Relaxed point defects in Ba2ZrO4 (I4/mmm)

Each is one defect in a periodic cell, named by the atoms that it adds and removes. Nearby atoms may have rearranged, and its site needn't be the most stable one. Unless it was free, the lattice is the bulk crystal's, which may come from another functional.

La in place of one Ba atom (Ba17LaO36Zr9, charge +1), loosely relaxed in r2SCAN:
63
Lattice="-6.2937 -6.2937 -6.7373 -6.2937 6.2937 -6.7373 6.2937 -6.2937 -6.7373" pbc="T T T"
O -4.457 -4.461 -15.584
Ba -2.14 -6.293 -15.475
Ba -6.296 -2.152 -15.476
Ba -2.058 -2.061 -15.451
O -2.112 -8.386 -13.578
O -2.111 -4.203 -13.578
O -8.381 -2.114 -13.568
O -4.206 -2.114 -13.57
Zr -4.207 -4.209 -13.453
O -0.001 -10.502 -13.397
O -4.215 -6.295 -13.366
O -6.293 -4.236 -13.374
O -0.001 -2.087 -13.397
O -10.5 -0.002 -13.389
O -2.088 -0.001 -13.388
Zr -0.001 -0.001 -13.389
Ba -2.08 -6.297 -11.493
Ba -10.478 -2.106 -11.479
Ba -6.29 -2.079 -11.495
Ba -2.112 -2.105 -11.479
O 0.005 -8.344 -11.394
O 0 -4.243 -11.393
O -8.443 -4.142 -11.358
O -4.141 -4.143 -11.358
O -8.341 -0.001 -11.394
O -4.246 0.002 -11.394
O 0 -0.004 -11.164
O -2.204 -6.296 -8.869
O 2.199 -6.293 -8.87
O -6.299 -2.201 -8.87
O -6.293 2.201 -8.871
O -1.821 -1.823 -8.846
O 1.828 -1.832 -8.845
O -1.834 1.827 -8.847
Ba -4.24 -4.233 -8.713
Ba 4.235 -4.234 -8.713
Ba -0.001 -4.149 -8.738
Ba -4.155 0.001 -8.738
La -0.007 0.005 -8.726
Ba -4.236 4.231 -8.713
Zr -2.09 -6.295 -6.774
O 0 -6.296 -6.823
Zr 2.09 -6.295 -6.773
O -2.088 -4.181 -6.834
O 2.088 -4.181 -6.831
Zr -6.294 -2.092 -6.767
O -4.182 -2.092 -6.846
O -6.294 -0.001 -6.817
Zr -6.293 2.09 -6.768
O -4.182 2.09 -6.841
Zr -2.088 -2.087 -6.713
Zr 2.087 -2.086 -6.713
Zr -2.087 2.084 -6.714
O 0 -2.06 -6.636
O -2.079 -0.002 -6.627
Ba -0.001 -4.221 -4.757
Ba -4.211 -0.002 -4.756
Ba -4.186 -4.194 -4.74
Ba 4.187 -4.191 -4.739
Ba -0.001 -0.002 -4.74
O -2.154 -2.155 -4.621
O 2.151 -2.155 -4.62
O 0.001 -0.001 -2.025
